Relaxed structures from a DFT study of an O vacancy in amorphous In-Zn oxide (In:Zn = 1:3)

They can include metastable forms and reference structures, such as a clean host or a free molecule. Learned potentials proposed many of the starting structures, and made any amorphous part.

A periodic cell (In18O80Zn54), relaxed in r2SCAN:
152
Lattice="12.4215 0 0 0 12.4215 0 0 0 12.4215" pbc="T T T"
In 9.238 1.092 0.065
Zn 7.211 4.103 0.144
O 10.267 6.559 0.296
Zn 1.235 7.047 0.256
Zn 4.745 11.204 0.299
O 3.218 7.079 0.374
O 5.948 0.347 0.649
Zn 10.407 4.467 0.586
O 1.284 4.808 0.591
O 0.957 10.21 0.599
O 10.21 11.761 0.562
Zn 0.855 2.539 0.697
O 5.366 9.283 0.798
O 0.124 0.64 0.867
O 5.404 4.402 0.913
In 4.712 2.115 1.119
In 3.321 5.077 1.272
O 7.347 6.848 1.328
In 1.93 12.093 1.425
O 2.566 1.78 1.485
O 8.674 4.268 1.544
O 11.612 3.293 1.66
Zn 10.969 7.571 1.738
O 8.145 10.634 1.657
In 7.185 8.856 1.936
O 0.471 7.18 1.959
O 8.705 1.188 2.114
In 4.106 8.209 2.062
Zn 7.172 12.319 2.118
O 3.782 11.371 2.205
Zn 6.118 5.649 2.254
Zn 0.645 9.351 2.345
Zn 10.035 10.96 2.322
Zn 11.525 1.3 2.375
In 0.166 5.064 2.53
O 11.064 9.318 2.583
Zn 8.828 5.998 2.661
O 4.347 6.263 2.844
Zn 8.458 2.95 2.935
O 2.219 4.313 3.071
O 10.678 6.163 3.212
O 2.436 8.697 3.153
Zn 2.115 2.312 3.335
O 1.146 11.155 3.279
O 8.578 8.151 3.388
Zn 4.991 2.883 3.519
O 5.806 8.624 3.573
O 10.751 12.277 3.572
Zn 4.472 0.045 3.671
O 0.374 1.682 3.923
O 7.269 5.601 3.864
Zn 2.833 10.452 3.88
O 6.415 12.018 3.901
O 6.864 2.413 4.028
Zn 9.28 0.76 4.315
O 3.645 1.643 4.357
In 10.279 8.545 4.448
Zn 0.138 12.22 4.513
O 9.612 2.725 4.612
O 0.024 4.606 4.613
Zn 1.694 7.784 4.672
Zn 5.976 10.243 4.669
Zn 4.388 6.029 4.81
Zn 11.595 2.886 4.856
In 7.308 7.48 4.922
Zn 6.835 4.118 4.967
O 4.83 4.151 5.025
Zn 1.956 4.564 5.012
O 12.224 7.996 5.09
O 4.209 11.002 5.09
Zn 11.342 6.099 5.22
Zn 6.59 0.934 5.351
O 2.616 6.382 5.668
O 9.341 6.974 5.796
O 7.252 9.479 6.013
O 10.375 9.938 5.976
O 8.409 0.418 6.055
Zn 3.928 2.678 6.072
O 2.11 9.173 6.146
O 5.7 6.798 6.196
O 0.351 11.73 6.366
In 0.034 9.655 6.452
O 2.323 3.588 6.628
Zn 3.434 10.501 6.716
O 5.314 1.47 6.798
O 11.236 2.396 6.78
In 9.156 2.68 6.761
O 7.333 3.746 6.773
In 8.795 10.871 6.911
O 11.818 5.862 7.121
Zn 3.219 7.757 7.092
Zn 11.618 0.56 7.33
Zn 6.339 5.359 7.358
Zn 1.406 5.54 7.568
In 9.697 6.412 7.766
In 6.482 8.468 7.782
O 4.528 9.082 7.784
Zn 11.605 4.022 7.867
Zn 1.742 2.541 8.185
In 6.485 2.418 8.316
O 9.72 4.356 8.281
O 7.533 6.715 8.286
O 10.248 11.82 8.274
Zn 4.327 0.556 8.377
O 3.165 11.452 8.376
O 0.292 9.682 8.521
O 0.577 1.062 8.617
O 2.358 6.896 8.588
Zn 1.26 11.653 8.618
O 8.514 2.034 8.714
O 7.841 9.941 8.687
O 0.8 4.152 8.857
O 5.746 4.293 9.001
O 3.378 2.071 9.131
O 6.041 0.613 9.366
O 10.213 7.439 9.444
Zn 1.006 8.14 9.429
Zn 4 9.99 9.486
Zn 11.301 10.613 9.513
Zn 9.296 0.453 9.586
Zn 6.859 11.268 9.81
Zn 6.673 5.881 9.949
Zn 9.077 8.883 9.959
Zn 4.22 3.62 10.11
In 9.338 3.525 10.22
O 5.43 7.329 10.207
O 2.614 8.961 10.408
Zn 12.349 1.194 10.509
O 0.37 11.607 10.526
In 3.415 6.946 10.571
O 5.375 10.468 10.722
O 10.445 1.623 10.774
In 0.959 4.514 10.89
O 3.096 4.932 10.894
Zn 11.038 6.514 10.891
O 0.59 6.807 10.87
Zn 2.956 1.311 10.997
O 10.389 9.916 10.983
O 8.164 12.127 11.038
O 11.066 4.485 11.12
O 8.037 5.198 11.087
O 1.28 2.401 11.218
Zn 6.39 1.144 11.273
Zn 1.905 10.479 11.337
Zn 5.991 8.739 11.422
O 4.684 2.242 11.474
O 7.887 2.507 11.627
O 7.94 8.703 11.604
O 3.036 11.988 11.892
Zn 8.422 6.86 12.126
Zn 8.865 10.515 12.116
Zn 11.867 11.246 12.29

A periodic cell (In18O80Zn54), relaxed in HSE06:
152
Lattice="12.4215 0 0 0 12.4215 0 0 0 12.4215" pbc="T T T"
In 9.219 1.067 0.032
Zn 7.213 4.098 0.141
O 10.276 6.562 0.303
Zn 1.252 6.989 0.27
Zn 4.74 11.205 0.304
O 3.226 7.047 0.378
O 10.203 11.752 0.544
O 5.943 0.342 0.635
Zn 10.403 4.476 0.595
O 1.338 4.781 0.591
O 0.95 10.225 0.597
Zn 0.855 2.537 0.699
O 5.359 9.276 0.813
O 0.114 0.642 0.872
O 5.408 4.471 0.872
In 4.708 2.107 1.131
In 3.349 5.063 1.317
O 7.389 6.881 1.357
In 1.925 12.103 1.416
O 2.55 1.768 1.487
O 8.668 4.264 1.552
O 8.138 10.629 1.643
O 11.627 3.323 1.669
Zn 10.992 7.553 1.759
O 0.48 7.128 1.97
In 7.18 8.869 1.958
O 8.71 1.188 2.064
In 4.104 8.194 2.052
Zn 7.172 12.324 2.109
Zn 6.136 5.674 2.235
O 3.773 11.402 2.204
Zn 0.639 9.382 2.341
Zn 10.031 10.953 2.306
Zn 11.522 1.299 2.378
In 0.189 5.049 2.54
O 11.07 9.312 2.592
Zn 8.833 5.983 2.672
O 4.363 6.274 2.842
Zn 8.458 2.918 2.924
O 2.227 4.312 3.084
O 2.436 8.707 3.122
O 10.668 6.18 3.236
Zn 2.123 2.304 3.339
O 1.154 11.171 3.266
O 8.575 8.211 3.424
Zn 4.995 2.878 3.518
O 5.802 8.625 3.569
O 10.736 12.273 3.565
Zn 4.47 0.06 3.682
Zn 2.85 10.46 3.837
O 0.364 1.689 3.922
O 7.271 5.614 3.866
O 6.411 12.026 3.896
O 6.879 2.412 4.043
Zn 9.303 0.751 4.364
O 3.636 1.649 4.387
In 10.288 8.539 4.455
Zn 0.138 12.222 4.496
O 9.616 2.711 4.623
O 0.033 4.614 4.614
Zn 1.698 7.814 4.661
Zn 5.975 10.248 4.658
Zn 4.43 6.045 4.808
Zn 11.604 2.895 4.869
In 7.328 7.486 4.917
Zn 6.835 4.12 4.957
O 4.837 4.159 5.02
Zn 1.968 4.607 5.023
O 12.225 8.008 5.1
O 4.205 10.995 5.08
Zn 11.36 6.108 5.233
Zn 6.596 0.936 5.355
O 2.657 6.417 5.62
O 9.342 6.979 5.816
O 7.25 9.484 6.008
O 10.368 9.918 5.989
O 8.401 0.387 6.068
Zn 3.926 2.708 6.072
O 5.751 6.797 6.189
O 2.092 9.18 6.151
O 0.322 11.722 6.345
In 0.025 9.659 6.459
O 2.323 3.638 6.659
Zn 3.437 10.484 6.705
O 5.317 1.49 6.807
O 11.218 2.396 6.787
In 9.156 2.703 6.764
O 7.344 3.751 6.765
In 8.797 10.856 6.911
O 11.814 5.848 7.133
Zn 3.186 7.752 7.086
Zn 11.613 0.553 7.328
Zn 6.374 5.364 7.371
Zn 1.408 5.493 7.622
In 6.486 8.472 7.747
In 9.697 6.411 7.771
O 4.531 9.052 7.774
Zn 11.582 4.021 7.877
Zn 1.745 2.542 8.204
In 6.493 2.421 8.306
O 9.701 4.365 8.294
O 7.525 6.74 8.304
O 10.237 11.819 8.268
Zn 4.334 0.559 8.38
O 3.179 11.442 8.364
O 0.288 9.679 8.517
O 0.58 1.048 8.601
O 2.335 6.896 8.58
Zn 1.275 11.649 8.62
O 8.511 2.05 8.698
O 7.826 9.944 8.663
O 0.761 4.118 8.886
O 5.763 4.279 9
O 3.376 2.058 9.141
O 6.049 0.627 9.364
O 10.204 7.418 9.443
Zn 0.999 8.133 9.435
Zn 3.999 9.962 9.471
Zn 11.301 10.618 9.506
Zn 9.285 0.467 9.568
Zn 6.847 11.265 9.813
Zn 9.062 8.867 9.944
Zn 6.663 5.886 9.96
Zn 4.225 3.615 10.106
In 9.329 3.53 10.227
O 5.403 7.306 10.253
O 2.608 8.95 10.411
Zn 12.339 1.2 10.486
O 0.369 11.608 10.518
In 3.401 6.937 10.574
O 5.367 10.452 10.71
O 10.432 1.624 10.765
O 3.065 4.936 10.801
In 0.963 4.503 10.901
Zn 11.038 6.501 10.896
O 0.588 6.789 10.882
Zn 2.95 1.318 11.017
O 10.37 9.909 10.951
O 8.164 12.122 11.019
O 11.052 4.472 11.127
O 8.036 5.204 11.091
O 1.264 2.394 11.218
Zn 6.373 1.158 11.271
Zn 1.901 10.472 11.343
Zn 5.985 8.735 11.432
O 4.67 2.254 11.493
O 7.891 2.508 11.61
O 7.932 8.691 11.585
O 3.029 11.982 11.895
Zn 8.432 6.864 12.14
Zn 8.866 10.501 12.099
Zn 11.872 11.272 12.283

A periodic cell (In18O80Zn54), relaxed in r2SCAN:
152
Lattice="12.4215 0 0 0 12.4215 0 0 0 12.4215" pbc="T T T"
O 5.784 5.202 0.019
Zn 11.857 11.328 0.012
Zn 7.381 4.114 0.118
Zn 4.726 11.192 0.12
Zn 1.395 6.994 0.226
O 3.319 7.17 0.158
O 10.039 11.568 0.283
O 10.323 6.599 0.419
O 6.011 0.354 0.511
O 0.986 10.25 0.549
Zn 0.789 2.522 0.603
O 1.521 4.761 0.597
In 3.724 4.944 0.58
Zn 10.43 4.534 0.662
O 12.369 0.644 0.88
O 5.409 9.323 0.855
In 4.302 1.554 1.018
O 7.539 6.945 1.347
In 1.822 12.105 1.399
O 2.3 1.811 1.637
O 8.698 4.261 1.583
O 11.693 3.341 1.652
O 4.782 3.437 1.743
O 8.072 10.66 1.705
O 0.505 7.193 1.866
Zn 10.971 7.563 1.943
O 3.88 11.902 1.875
O 8.69 1.185 2.015
Zn 6.187 5.714 2.035
In 4.101 8.14 1.991
In 7.237 8.845 2.095
Zn 7.117 12.368 2.092
Zn 10.007 11.012 2.152
Zn 0.698 9.316 2.26
Zn 11.516 1.458 2.447
In 0.325 5.098 2.393
O 4.318 6.098 2.438
O 11.114 9.409 2.467
Zn 8.865 6.004 2.687
Zn 8.451 2.934 2.958
O 10.816 5.873 3.118
O 2.456 8.684 3.106
O 1.186 11.22 3.246
O 10.766 12.271 3.423
Zn 5.083 2.958 3.523
O 8.771 8.09 3.471
Zn 2.056 2.371 3.551
O 1.845 4.388 3.629
O 5.825 8.523 3.616
Zn 4.385 12.311 3.71
O 7.226 5.641 3.804
O 6.378 12.017 3.871
O 0.286 1.713 4.045
O 6.899 2.558 4.115
Zn 3.598 5.425 4.066
O 3.761 1.636 4.182
Zn 2.539 10.321 4.221
Zn 9.321 0.663 4.277
O 9.71 2.642 4.506
In 10.225 9.276 4.469
Zn 0.067 12.175 4.509
Zn 1.617 7.758 4.694
Zn 5.998 10.194 4.667
O 12.045 8.033 4.92
Zn 11.636 2.961 5.018
O 4.715 4.202 5.045
Zn 10.971 6.281 5.033
In 7.44 7.424 5.024
O 4.194 10.881 5.04
Zn 6.657 4.348 5.108
Zn 6.596 0.956 5.274
Zn 1.543 4.68 5.595
O 2.667 6.37 5.55
O 12.011 4.767 5.758
O 1.961 9.336 5.88
O 8.418 0.464 5.994
Zn 3.918 2.619 5.974
O 9.382 6.892 5.97
O 7.256 9.449 6.003
O 2.128 3.044 6.342
O 0.084 11.576 6.335
In 9.069 2.548 6.564
O 6.059 6.758 6.604
O 5.402 1.581 6.748
In 12.407 9.275 6.657
Zn 3.527 10.147 6.701
O 7.48 3.939 6.799
In 8.934 10.719 6.848
O 11.109 2.372 6.9
Zn 4.083 6.95 6.92
Zn 11.543 0.552 7.348
O 10.402 9.319 7.557
Zn 11.555 4.175 7.652
Zn 7.211 5.588 7.841
O 12.385 7.272 7.806
O 4.513 8.914 7.796
In 6.521 8.539 7.86
Zn 1.338 5.975 7.983
In 10.163 7.101 7.952
Zn 1.376 11.673 8.037
Zn 1.648 2.551 8.118
Zn 4.375 0.626 8.24
O 3.307 11.471 8.175
In 6.537 2.58 8.277
O 10.123 11.931 8.27
O 10.02 4.974 8.447
O 3.067 6.468 8.447
O 0.604 9.938 8.547
O 0.63 0.956 8.581
O 8.015 7.227 8.596
O 8.599 2.304 8.666
O 0.77 4.262 8.719
O 7.737 10.129 8.686
O 3.37 2.144 8.993
O 5.928 4.372 9.167
Zn 11.232 10.502 9.15
O 6.032 0.799 9.342
Zn 3.916 9.991 9.415
Zn 9.226 0.639 9.521
Zn 0.732 8.222 9.469
Zn 8.758 8.762 9.781
Zn 6.738 11.425 9.752
O 10.546 8.034 9.942
Zn 4.248 3.63 9.98
In 9.488 3.753 10.135
O 5.526 7.418 10.188
O 2.497 8.978 10.289
Zn 12.267 1.052 10.411
In 3.459 7.036 10.408
Zn 6.384 5.731 10.594
O 12.301 11.459 10.565
Zn 2.865 1.317 10.75
O 10.437 1.733 10.732
O 5.3 10.497 10.695
In 0.968 4.483 10.844
O 0.733 6.735 10.819
O 3.151 4.923 10.872
O 8.127 12.187 10.946
O 1.177 2.362 11.118
O 8.261 5.315 11.051
Zn 11.139 6.585 11.05
Zn 1.677 10.557 11.111
Zn 6.332 1.382 11.245
O 11.194 4.566 11.225
O 4.51 2.264 11.468
Zn 5.966 8.771 11.472
O 7.912 2.557 11.556
O 7.981 8.828 11.573
O 2.854 12.052 11.731
Zn 8.543 6.954 12.113
Zn 8.46 10.614 12.117
In 9.239 1.107 12.395

A periodic cell (In18O80Zn54), relaxed in HSE06:
152
Lattice="12.4215 0 0 0 12.4215 0 0 0 12.4215" pbc="T T T"
Zn 11.857 11.344 0.001
Zn 7.412 4.102 0.12
O 5.798 5.171 0.057
Zn 4.728 11.192 0.126
Zn 1.397 6.974 0.227
O 3.318 7.162 0.17
O 10.036 11.558 0.27
O 10.334 6.599 0.423
O 5.996 0.36 0.516
Zn 0.77 2.502 0.605
O 1.524 4.775 0.593
In 3.729 4.95 0.586
O 0.981 10.262 0.558
Zn 10.434 4.536 0.666
O 12.36 0.634 0.903
O 5.397 9.318 0.866
In 4.275 1.542 1.005
O 7.553 6.964 1.35
In 1.816 12.099 1.407
O 2.281 1.79 1.63
O 8.706 4.26 1.595
O 4.698 3.416 1.739
O 11.704 3.354 1.661
O 8.065 10.653 1.703
O 0.509 7.19 1.867
Zn 10.982 7.565 1.95
O 3.869 11.916 1.876
O 8.708 1.184 1.953
Zn 6.199 5.746 2.04
In 4.098 8.139 1.992
In 7.24 8.847 2.1
Zn 10.002 11.024 2.141
Zn 7.13 12.378 2.085
Zn 0.695 9.322 2.263
In 0.331 5.103 2.383
O 4.329 6.109 2.438
Zn 11.507 1.457 2.459
O 11.107 9.415 2.481
Zn 8.875 5.998 2.69
Zn 8.474 2.892 2.942
O 10.831 5.877 3.125
O 2.461 8.674 3.105
O 1.202 11.22 3.251
O 10.752 12.265 3.437
Zn 2.052 2.371 3.533
Zn 5.08 2.956 3.505
O 8.776 8.105 3.477
O 1.838 4.394 3.615
O 5.835 8.53 3.604
Zn 4.388 12.315 3.708
O 7.24 5.658 3.812
O 6.381 12.033 3.868
O 0.28 1.716 4.052
O 6.897 2.561 4.084
Zn 3.599 5.431 4.061
O 3.758 1.639 4.176
Zn 2.543 10.3 4.224
Zn 9.368 0.635 4.376
O 9.706 2.625 4.518
In 10.223 9.288 4.472
Zn 0.077 12.172 4.502
Zn 6.007 10.203 4.647
Zn 1.62 7.767 4.711
O 12.042 8.059 4.936
Zn 11.627 2.964 5.028
O 4.725 4.205 5.019
Zn 10.982 6.294 5.039
In 7.46 7.427 5.019
O 4.198 10.876 5.029
Zn 6.665 4.339 5.086
Zn 6.603 0.976 5.268
O 2.665 6.367 5.548
Zn 1.542 4.671 5.574
O 12.015 4.769 5.765
O 1.961 9.341 5.895
O 8.404 0.495 6.033
Zn 3.926 2.633 5.953
O 9.391 6.901 5.98
O 7.273 9.45 5.977
O 0.078 11.574 6.331
O 2.145 3.062 6.355
In 9.064 2.569 6.574
O 6.046 6.773 6.578
In 12.408 9.268 6.674
Zn 3.54 10.157 6.697
O 5.406 1.598 6.75
O 7.474 3.938 6.791
In 8.968 10.69 6.848
O 11.091 2.376 6.904
Zn 4.067 6.965 6.929
Zn 11.545 0.556 7.344
O 10.42 9.313 7.585
Zn 11.562 4.175 7.656
Zn 7.147 5.591 7.83
O 12.384 7.273 7.818
In 6.537 8.558 7.799
O 4.538 8.924 7.789
Zn 1.33 5.968 8.02
In 10.155 7.095 7.962
Zn 1.384 11.675 8.018
Zn 1.659 2.556 8.121
Zn 4.383 0.634 8.24
O 3.316 11.473 8.169
In 6.539 2.58 8.273
O 10.121 11.934 8.258
O 10.034 4.973 8.459
O 3.045 6.516 8.466
O 0.614 9.942 8.548
O 0.632 0.956 8.567
O 7.979 7.227 8.565
O 8.591 2.328 8.664
O 0.771 4.258 8.738
O 7.733 10.128 8.656
O 3.369 2.136 9.001
Zn 11.247 10.524 9.138
O 5.922 4.359 9.163
O 6.043 0.805 9.335
Zn 3.924 9.981 9.408
Zn 9.214 0.651 9.497
Zn 0.772 8.22 9.457
Zn 6.737 11.418 9.744
Zn 8.711 8.729 9.768
O 10.485 7.98 9.942
Zn 4.241 3.62 9.991
In 9.486 3.76 10.132
O 5.505 7.384 10.244
O 2.507 8.98 10.302
Zn 12.26 1.06 10.39
In 3.457 7.03 10.429
Zn 6.373 5.704 10.624
O 12.311 11.466 10.562
O 10.428 1.731 10.716
O 5.305 10.491 10.691
Zn 2.853 1.318 10.757
O 0.732 6.726 10.817
In 0.969 4.479 10.857
O 3.153 4.923 10.883
O 8.133 12.172 10.928
Zn 11.143 6.568 11.047
O 1.165 2.366 11.123
O 8.264 5.311 11.054
Zn 1.681 10.559 11.127
Zn 6.324 1.381 11.246
O 11.192 4.549 11.227
O 4.502 2.252 11.47
O 7.913 2.549 11.538
Zn 5.961 8.77 11.48
O 7.973 8.827 11.567
O 2.854 12.053 11.741
Zn 8.558 6.957 12.118
Zn 8.456 10.606 12.119
In 9.229 1.088 12.354

A periodic cell (In18O80Zn54), relaxed in r2SCAN:
152
Lattice="12.4215 0 0 0 12.4215 0 0 0 12.4215" pbc="T T T"
In 9.28 1.071 0.063
Zn 7.291 4.163 0.124
O 3.202 7.293 0.172
Zn 1.249 7.605 0.222
Zn 4.828 11.149 0.247
O 10.389 6.596 0.305
O 0.807 9.619 0.395
Zn 0.91 2.62 0.581
O 1.783 4.396 0.62
Zn 10.518 4.588 0.64
In 3.793 5.176 0.556
O 10.452 11.834 0.568
O 5.908 0.39 0.654
O 5.469 9.236 0.785
O 0.48 0.815 0.995
In 4.302 1.846 1.05
O 7.638 7.019 1.529
O 8.189 10.684 1.521
O 11.72 3.379 1.642
O 8.724 4.295 1.586
In 2.236 12.341 1.582
O 5.123 3.705 1.707
O 0.512 6.816 1.823
Zn 11.121 7.484 1.84
Zn 6.164 5.805 2.007
In 4.023 8.346 2.024
O 8.71 1.193 2.088
In 7.153 8.976 2.093
O 3.855 11.081 2.128
Zn 7.189 12.34 2.077
Zn 11.61 1.321 2.327
Zn 10.049 10.958 2.27
O 4.319 6.275 2.439
Zn 0.604 9.576 2.372
In 0.686 4.869 2.47
O 11.088 9.32 2.596
Zn 8.765 5.909 2.787
Zn 8.399 2.933 2.922
O 2.267 8.673 3.088
O 1.239 11.287 3.204
O 10.384 6.585 3.438
Zn 4.998 3.021 3.477
O 2.378 4.189 3.537
O 10.773 12.312 3.491
O 5.609 8.644 3.611
Zn 4.506 12.269 3.582
O 8.271 8.854 3.83
O 7.111 5.73 3.873
O 6.459 11.986 3.859
O 0.322 1.718 3.963
O 6.836 2.503 4.036
Zn 3.823 5.525 4.128
Zn 2.697 10.32 4.119
O 3.872 1.569 4.19
Zn 2.099 2.298 4.152
Zn 9.335 0.747 4.337
O 12.35 4.688 4.521
In 10.164 8.544 4.48
Zn 0.096 12.23 4.464
O 9.575 2.733 4.602
Zn 1.628 7.777 4.707
Zn 11.515 2.963 4.805
Zn 5.973 10.241 4.757
Zn 6.775 4.24 5.013
In 7.13 7.552 5.043
O 4.807 4.193 5.117
O 12.169 8.015 5.142
O 4.197 11.03 5.116
Zn 11.274 6.159 5.181
Zn 6.626 0.953 5.266
Zn 1.675 4.638 5.435
O 2.65 6.369 5.568
O 9.16 7.016 5.901
O 2.039 9.38 5.884
O 8.422 0.442 6.038
Zn 4.082 2.615 6.034
O 10.333 9.974 6.004
O 2.19 2.961 6.24
O 7.08 9.574 6.24
O 0.299 11.811 6.3
In 12.411 9.737 6.393
O 5.69 6.91 6.562
O 5.427 1.461 6.809
O 11.241 2.443 6.751
In 9.156 2.724 6.761
O 7.356 3.829 6.797
Zn 3.45 10.406 6.759
Zn 3.719 7.413 6.948
In 8.719 10.861 6.923
O 11.751 5.863 7.08
Zn 11.602 0.601 7.307
Zn 6.496 5.447 7.584
Zn 1.056 6.021 7.842
In 9.644 6.433 7.83
O 4.473 9.095 7.822
Zn 11.656 4.002 7.882
In 6.457 8.468 8.042
Zn 1.727 2.514 8.095
Zn 4.389 0.576 8.327
In 6.539 2.458 8.345
O 9.795 4.367 8.31
O 10.218 11.877 8.255
O 3.176 11.526 8.356
O 2.432 7.104 8.457
O 0.293 9.803 8.462
O 0.553 1.06 8.63
O 7.639 6.767 8.562
Zn 1.27 11.667 8.641
O 8.553 2.079 8.721
O 0.936 4.253 8.747
O 7.883 9.985 8.796
O 3.409 2.129 9.02
O 5.845 4.306 9.112
O 6.047 0.679 9.438
O 10.441 7.509 9.39
Zn 1.008 8.322 9.438
Zn 11.248 10.676 9.432
Zn 4.015 10.095 9.483
Zn 9.309 0.51 9.589
Zn 9.105 8.777 9.922
Zn 6.886 11.338 9.867
Zn 4.234 3.66 10.021
O 5.446 7.483 10.033
In 9.432 3.586 10.262
Zn 6.577 5.856 10.353
In 3.411 7.151 10.438
O 2.571 9.143 10.37
Zn 12.349 1.154 10.539
O 0.335 11.598 10.577
Zn 2.963 1.32 10.837
O 10.472 1.68 10.793
O 3.179 5.076 10.776
O 0.711 6.866 10.818
O 5.397 10.495 10.753
In 1.054 4.576 10.872
Zn 11.133 6.554 10.901
O 10.391 9.916 10.943
O 1.314 2.416 11.097
O 11.262 4.526 11.136
O 8.317 5.25 11.084
O 8.238 12.147 11.069
Zn 6.363 1.296 11.332
Zn 6.051 8.722 11.421
Zn 1.889 10.589 11.445
O 4.612 2.341 11.458
O 7.992 8.666 11.543
O 7.914 2.531 11.661
O 3.051 12.051 11.902
Zn 8.859 10.501 12.073
Zn 8.525 6.895 12.219
Zn 11.751 10.74 12.155
O 5.825 5.447 12.287

A periodic cell (In18O80Zn54), relaxed in HSE06:
152
Lattice="12.4215 0 0 0 12.4215 0 0 0 12.4215" pbc="T T T"
In 9.281 1.056 0.014
Zn 7.327 4.158 0.134
O 3.206 7.27 0.181
Zn 1.255 7.583 0.222
O 10.398 6.606 0.301
Zn 4.814 11.149 0.26
O 0.789 9.596 0.384
O 10.432 11.81 0.531
Zn 0.904 2.616 0.591
O 1.78 4.397 0.622
Zn 10.518 4.602 0.642
In 3.795 5.157 0.576
O 5.897 0.391 0.652
O 5.461 9.231 0.8
O 0.459 0.816 1.012
In 4.276 1.819 1.032
O 7.658 7.053 1.534
O 8.184 10.683 1.521
O 8.73 4.3 1.608
In 2.23 12.363 1.579
O 11.722 3.402 1.653
O 5.033 3.659 1.694
O 0.506 6.803 1.821
Zn 11.125 7.49 1.847
O 8.719 1.209 2.002
Zn 6.175 5.867 2.001
In 4.027 8.335 2.029
In 7.154 8.992 2.103
O 3.831 11.086 2.134
Zn 7.206 12.357 2.067
Zn 11.6 1.35 2.338
Zn 10.052 10.977 2.254
O 4.327 6.275 2.438
Zn 0.612 9.584 2.359
In 0.675 4.873 2.472
O 11.091 9.335 2.599
Zn 8.767 5.921 2.792
Zn 8.435 2.891 2.923
O 2.277 8.667 3.082
O 1.242 11.294 3.184
O 10.381 6.608 3.441
Zn 5.013 3.011 3.472
O 2.355 4.209 3.535
O 10.754 12.333 3.487
O 5.621 8.641 3.601
Zn 4.508 12.265 3.582
O 8.275 8.845 3.834
O 6.456 11.993 3.845
O 7.116 5.747 3.875
O 0.32 1.731 3.971
O 6.851 2.508 4.03
Zn 2.101 2.318 4.143
Zn 3.816 5.527 4.125
Zn 2.704 10.325 4.094
O 3.866 1.569 4.178
Zn 0.104 12.236 4.435
Zn 9.396 0.711 4.472
O 12.333 4.702 4.524
In 10.169 8.553 4.468
O 9.581 2.703 4.641
Zn 1.63 7.804 4.725
Zn 5.98 10.24 4.747
Zn 11.529 2.97 4.835
Zn 6.769 4.244 5
In 7.146 7.552 5.043
O 4.808 4.191 5.095
O 12.163 8.033 5.149
O 4.205 11.017 5.112
Zn 11.272 6.18 5.198
Zn 6.634 0.954 5.26
Zn 1.663 4.653 5.424
O 2.653 6.379 5.567
O 9.184 6.999 5.903
O 2.013 9.421 5.866
Zn 4.077 2.621 6.013
O 10.319 9.954 6.01
O 8.386 0.374 6.066
O 2.189 2.983 6.241
O 7.083 9.549 6.23
O 0.247 11.815 6.271
In 12.396 9.752 6.389
O 5.711 6.897 6.558
Zn 3.455 10.386 6.749
O 5.426 1.481 6.806
O 11.234 2.463 6.781
In 9.173 2.814 6.787
O 7.357 3.848 6.79
In 8.714 10.831 6.929
Zn 3.745 7.371 6.963
O 11.772 5.87 7.101
Zn 11.595 0.605 7.316
Zn 6.519 5.455 7.612
In 9.652 6.455 7.832
O 4.484 9.075 7.816
Zn 11.659 4.026 7.906
Zn 1.069 6.005 7.891
In 6.462 8.465 8.021
Zn 1.73 2.512 8.092
Zn 4.394 0.581 8.323
In 6.542 2.458 8.329
O 9.792 4.396 8.324
O 3.191 11.515 8.347
O 10.21 11.871 8.253
O 0.301 9.798 8.447
O 2.455 7.09 8.475
O 0.562 1.046 8.622
O 7.648 6.795 8.556
Zn 1.287 11.66 8.645
O 8.551 2.11 8.698
O 0.94 4.242 8.777
O 7.864 9.984 8.778
O 3.401 2.116 9.023
O 5.849 4.289 9.116
O 6.058 0.691 9.423
O 10.429 7.502 9.395
Zn 1.04 8.33 9.431
Zn 11.253 10.673 9.415
Zn 4.017 10.075 9.475
Zn 9.295 0.53 9.558
Zn 9.087 8.771 9.917
Zn 6.873 11.336 9.867
Zn 4.231 3.644 10.023
O 5.436 7.458 10.061
In 9.427 3.598 10.266
Zn 6.557 5.839 10.387
O 2.586 9.126 10.381
Zn 12.346 1.147 10.527
In 3.413 7.131 10.459
O 0.338 11.587 10.566
O 5.391 10.49 10.75
Zn 2.947 1.313 10.844
O 10.466 1.687 10.768
O 3.187 5.063 10.794
O 0.723 6.846 10.808
In 1.063 4.565 10.892
Zn 11.146 6.548 10.898
O 10.381 9.912 10.912
O 8.236 12.149 11.042
O 1.3 2.41 11.108
O 11.258 4.519 11.136
O 8.315 5.257 11.088
Zn 6.356 1.304 11.33
Zn 6.046 8.728 11.428
O 4.598 2.321 11.455
O 7.985 8.671 11.538
Zn 1.881 10.568 11.455
O 7.922 2.537 11.631
O 3.031 12.034 11.907
Zn 8.858 10.504 12.063
Zn 11.738 10.716 12.128
Zn 8.538 6.912 12.226
O 5.841 5.43 12.343
